Relaxed structures from a DFT study of gaseous Co(NO); name: nitrosylcobalt

They can include metastable forms and fragments. An ion may have rearranged or come apart. Learned potentials proposed many of the starting structures.

The neutral form of Co(NO) (1 Co, 1 N and 1 O atoms, singlet), relaxed in ωB97X-D3(BJ):
3
pbc="F F F"
Co 0.936 1.101 0.347
N -0.266 0.001 -0.284
O -0.67 -1.102 -0.062

The cation of Co(NO) (1 Co, 1 N and 1 O atoms, charge +1, doublet), relaxed in ωB97X-D3(BJ):
3
pbc="F F F"
Co 1.076 0.981 0.522
N -0.147 -0.13 -0.073
O -0.929 -0.851 -0.449

The anion of Co(NO) (1 Co, 1 N and 1 O atoms, charge -1, doublet), relaxed in ωB97X-D3(BJ):
3
pbc="F F F"
Co 0.955 1.147 0.404
N -0.328 0.001 -0.348
O -0.627 -1.148 -0.055
